Relaxed structures: P63mc ZnS(10-10) [4H polytype] on P2/c ScTaO4(11-1)

2 cells of ZnS(10-10) on 2 of ScTaO4(11-1), with [1-210] along [011]; the film is strained by +3.3% and −5.0% in the plane and +0.7% along its normal. The learned potential PET-MAD placed the film on the substrate, for up to three pairs of terminations. DFT then relaxed up to 6 Å on each side of the interface, with the rest of the substrate held and the rest of the film rigid, and the same atoms of each slab alone.

The interface (96 O, 48 S, 24 Sc, 24 Ta and 48 Zn atoms), relaxed in r2SCAN+rVV10:
240
Lattice="-3.6797 6.6907 0 -10.1653 -6.6907 0 0 0 50.4" pbc="T T F"
O -11.909 0.581 6.514
O -4.987 0.581 6.514
O -9.226 0.697 6.626
O -2.303 0.697 6.626
O -10.121 -3.974 6.752
O -6.878 2.716 6.752
O -7.165 -3.496 7.298
O -3.922 3.195 7.298
O -11.839 -1.907 7.392
O -4.917 -1.907 7.392
Sc -8.792 2.592 7.359
Sc -1.87 2.592 7.359
Ta -10.429 -0.449 7.479
Ta -3.507 -0.449 7.479
Ta -8.682 -4.666 7.627
Ta -5.439 2.024 7.627
Sc -6.881 -1.432 7.856
Sc -3.638 5.258 7.856
O -8.977 -1.508 8.236
O -5.734 5.183 8.236
O -10.011 -6.159 8.529
O -6.769 0.531 8.529
O -10.894 0.703 8.858
O -3.972 0.703 8.858
O -8.598 2.497 9.391
O -1.675 2.498 9.391
O -9.073 -4.061 9.555
O -5.83 2.63 9.555
O -6.744 -2.069 9.787
O -3.502 4.621 9.787
Ta -10.387 -5.496 10.322
Sc -8.815 -2.163 10.285
Ta -7.144 1.195 10.322
Sc -5.572 4.528 10.285
O -10.834 -1.639 10.463
O -3.911 -1.639 10.463
O -8.59 -0.006 10.639
O -1.668 -0.006 10.639
Ta -12.233 -2.854 10.792
Ta -5.311 -2.854 10.792
Sc -10.603 0.51 10.854
Sc -3.681 0.51 10.854
O -12.664 0.401 11.307
O -5.741 0.402 11.307
O -6.741 -4.248 11.537
O -3.498 2.443 11.537
O -10.879 -4.139 11.725
O -7.636 2.551 11.725
O -8.578 -2.307 12.4
O -5.335 4.384 12.4
O -5.796 -2.186 12.594
O -2.553 4.505 12.594
O -10.455 -0.163 12.834
O -3.533 -0.163 12.834
Ta -7.187 -3.608 13.348
Sc -12.488 -0.262 13.347
Sc -5.566 -0.262 13.347
Ta -3.944 3.083 13.348
O -7.599 0.243 13.483
O -0.676 0.243 13.483
O -8.615 -4.812 13.647
O -5.372 1.879 13.647
Sc -10.648 -4.308 13.784
Ta -9.027 -0.961 13.783
Ta -2.104 -0.961 13.783
Sc -7.406 2.383 13.784
O -9.439 2.285 14.297
O -2.516 2.285 14.297
O -10.418 -2.384 14.537
O -7.175 4.307 14.537
O -7.636 -2.263 14.731
O -4.393 4.428 14.731
O -12.258 -0.43 15.406
O -5.335 -0.43 15.406
O -9.476 -0.309 15.6
O -2.553 -0.309 15.6
O -10.455 -4.977 15.839
O -7.212 1.714 15.839
Ta -10.867 -1.732 16.353
Ta -3.944 -1.732 16.353
Sc -9.245 1.615 16.353
Sc -2.323 1.615 16.353
O -7.599 -4.571 16.489
O -4.356 2.119 16.489
O -5.372 -2.935 16.653
O -2.13 3.755 16.653
Ta -9.027 -5.775 16.789
Sc -7.406 -2.431 16.79
Ta -5.784 0.916 16.789
Sc -4.163 4.26 16.79
O -9.439 -2.53 17.303
O -6.196 4.161 17.303
O -7.175 -0.507 17.543
O -3.932 6.184 17.543
O -11.315 -0.386 17.737
O -4.393 -0.386 17.737
O -9.002 1.437 18.38
O -2.095 1.453 18.422
O -9.476 -5.129 18.609
O -6.222 1.553 18.602
O -7.226 -3.07 18.814
O -3.979 3.585 18.851
Sc -9.275 -3.19 19.305
Ta -7.642 0.13 19.343
Sc -6.019 3.482 19.293
O -4.351 -2.681 19.436
Ta -0.72 0.153 19.37
O -11.304 -2.684 19.522
O -9.084 -1.028 19.63
O -2.139 -1.063 19.704
Ta -9.475 2.802 19.729
Sc -4.179 -0.587 19.822
Sc -11.102 -0.51 19.844
Ta -2.554 2.801 19.826
O -6.234 -0.683 20.348
O -13.15 -0.639 20.362
O -10.834 1.416 20.529
O -3.96 1.337 20.555
O -8.035 1.512 20.683
O -1.159 1.485 20.761
O -8.903 -3.227 21.286
O -5.911 3.256 21.363
O -6.065 -3.263 21.542
O -3.03 3.434 21.631
O -4.039 -1.243 21.929
O -10.86 -1.117 21.878
Sc -6.201 -1.367 22.319
Ta -7.504 -4.638 22.417
Sc -12.893 -1.281 22.392
Ta -4.343 1.892 22.408
O -8.051 -0.614 22.599
O -9.019 -5.813 22.709
Ta -9.419 -2.121 22.737
Sc -7.859 1.449 22.689
Ta -6.266 4.498 22.712
O -4.838 5.805 22.732
O -5.824 0.76 22.832
Sc -0.867 1.396 22.854
O -9.753 1.306 23.249
O -10.676 -3.366 23.28
O -2.953 1.119 23.343
O -7.724 -3.033 23.459
O -4.856 3.28 23.624
O -7.532 3.399 23.778
S -12.655 -1.659 25.014
Zn -2.664 0.511 25.314
S -10.869 -5.181 25.426
Zn -4.312 3.809 25.421
S -9.225 -1.632 25.766
Zn -7.849 3.553 25.755
Zn -11.054 -2.982 26.041
S -11.098 1.669 25.967
S -6.115 5.053 26.088
Zn -12.837 0.283 26.249
S -4.311 1.675 26.294
Zn -6.065 0.306 26.625
Zn -7.852 -3.057 26.995
S -5.788 -1.86 27.03
Zn -9.7 0.263 27.027
S -7.767 1.65 27.112
S -11.777 -3.345 28.283
Zn -5.402 5.385 28.329
S -13.641 -0.078 28.39
Zn -3.487 2.049 28.435
S -8.331 -3.358 29.312
Zn -5.231 -1.405 29.321
S -10.16 -0.035 29.326
Zn -10.223 -4.674 29.363
Zn -12.038 -1.353 29.405
S -3.333 -0.06 29.388
Zn -7.07 1.992 29.356
S -5.168 3.312 29.375
Zn -8.656 -1.362 30.465
S -6.754 -0.042 30.475
Zn -10.496 1.984 30.465
S -8.594 3.303 30.475
S -10.916 -5.06 31.548
S -12.756 -1.715 31.548
Zn -2.653 0.313 31.559
Zn -4.493 3.659 31.559
Zn -11.204 -3.023 32.656
S -9.291 -1.729 32.669
Zn -13.043 0.323 32.656
Zn -6.12 0.323 32.677
S -11.13 1.616 32.669
S -4.209 1.618 32.666
Zn -7.96 3.669 32.677
S -6.048 4.963 32.666
Zn -7.736 -3.034 33.775
S -5.834 -1.715 33.785
Zn -9.576 0.311 33.775
S -7.674 1.63 33.785
S -11.836 -3.388 34.858
S -13.676 -0.042 34.858
Zn -3.573 1.986 34.869
Zn -5.413 5.331 34.869
Zn -10.284 -4.695 35.966
S -8.371 -3.402 35.979
Zn -12.123 -1.35 35.966
Zn -5.201 -1.349 35.987
S -10.211 -0.056 35.979
S -3.289 -0.055 35.976
Zn -7.04 1.996 35.987
S -5.129 3.291 35.976
Zn -8.656 -1.362 37.085
S -6.754 -0.042 37.095
Zn -10.496 1.984 37.085
S -8.594 3.303 37.095
S -10.916 -5.06 38.169
S -12.756 -1.715 38.169
Zn -2.653 0.313 38.179
Zn -4.493 3.659 38.179
Zn -11.18 -3.017 39.207
Zn -13.02 0.328 39.207
S -9.28 -1.705 39.307
Zn -6.109 0.315 39.314
S -11.12 1.64 39.307
S -4.2 1.625 39.266
Zn -7.949 3.66 39.314
S -6.04 4.971 39.266
Zn -7.635 -2.959 40.341
Zn -9.475 0.386 40.341
S -5.755 -1.681 40.492
S -7.595 1.664 40.492
S -11.882 -3.427 41.406
S -13.722 -0.081 41.406
Zn -3.754 1.862 41.55
Zn -5.594 5.207 41.55
Zn -10.114 -4.633 42.019
Zn -11.954 -1.288 42.019
S -8.357 -3.379 42.628
S -10.196 -0.033 42.628
S -3.136 0.015 42.706
S -4.976 3.361 42.706
Zn -5.017 -1.258 42.829
Zn -6.857 2.088 42.829
Zn -8.28 -1.141 43.191
Zn -10.12 2.205 43.191
S -6.615 0.026 43.904
S -8.455 3.371 43.904

The strained slab of P63mc ZnS(10-10) [4H polytype] alone (48 S and 48 Zn atoms), relaxed in r2SCAN+rVV10:
96
Lattice="-3.6797 6.6907 0 -10.1653 -6.6907 0 0 0 33.6" pbc="T T F"
S -10.783 -4.992 7.203
S -12.623 -1.647 7.202
Zn -2.266 0.515 7.938
Zn -4.106 3.86 7.938
Zn -11.022 -2.932 8.273
Zn -12.862 0.413 8.273
S -9.145 -1.659 8.406
S -10.985 1.687 8.406
S -4.182 1.627 8.495
S -6.022 4.972 8.495
Zn -5.957 0.388 9.086
Zn -7.796 3.733 9.087
Zn -7.923 -3.159 9.565
Zn -9.763 0.187 9.565
S -5.883 -1.752 9.701
S -7.722 1.593 9.7
S -11.766 -3.356 10.625
S -13.606 -0.01 10.625
Zn -3.469 2.051 10.788
Zn -5.308 5.397 10.788
Zn -10.271 -4.704 11.795
Zn -12.111 -1.359 11.795
S -3.279 -0.044 11.817
S -5.119 3.302 11.817
S -8.361 -3.399 11.857
Zn -5.187 -1.359 11.903
S -10.201 -0.054 11.857
Zn -7.027 1.986 11.903
Zn -8.654 -1.368 12.941
Zn -10.494 1.977 12.941
S -6.752 -0.049 12.952
S -8.592 3.296 12.952
S -10.914 -5.067 14.025
S -12.754 -1.721 14.025
Zn -2.652 0.307 14.036
Zn -4.491 3.652 14.036
Zn -11.202 -3.029 15.132
S -9.289 -1.735 15.146
Zn -13.041 0.316 15.132
S -11.129 1.61 15.146
S -4.207 1.612 15.143
S -6.047 4.957 15.143
Zn -6.119 0.317 15.154
Zn -7.958 3.662 15.154
Zn -7.734 -3.041 16.252
S -5.832 -1.722 16.262
Zn -9.574 0.304 16.252
S -7.672 1.624 16.262
S -11.834 -3.394 17.335
S -13.674 -0.049 17.335
Zn -3.571 1.98 17.346
Zn -5.411 5.325 17.346
Zn -10.282 -4.702 18.442
Zn -12.122 -1.356 18.442
S -8.369 -3.408 18.456
Zn -5.199 -1.356 18.464
S -10.209 -0.063 18.456
S -3.287 -0.061 18.453
Zn -7.038 1.99 18.464
S -5.127 3.284 18.453
Zn -8.654 -1.368 19.562
S -6.752 -0.049 19.572
Zn -10.494 1.977 19.562
S -8.592 3.296 19.572
S -10.914 -5.067 20.645
S -12.754 -1.721 20.645
Zn -2.652 0.307 20.656
Zn -4.491 3.652 20.656
Zn -11.178 -3.024 21.684
Zn -13.018 0.322 21.684
S -4.199 1.619 21.743
S -6.038 4.964 21.743
S -9.278 -1.711 21.784
Zn -6.107 0.308 21.791
S -11.118 1.634 21.784
Zn -7.947 3.654 21.791
Zn -7.634 -2.966 22.818
Zn -9.473 0.38 22.818
S -5.753 -1.687 22.968
S -7.593 1.658 22.968
S -11.88 -3.433 23.883
S -13.72 -0.088 23.883
Zn -3.752 1.856 24.026
Zn -5.592 5.201 24.026
Zn -10.112 -4.64 24.496
Zn -11.952 -1.294 24.496
S -8.355 -3.385 25.105
S -10.195 -0.039 25.105
S -3.135 0.009 25.182
S -4.974 3.354 25.182
Zn -5.015 -1.264 25.306
Zn -6.855 2.081 25.306
Zn -8.278 -1.147 25.668
Zn -10.118 2.199 25.668
S -6.613 0.019 26.38
S -8.453 3.365 26.38
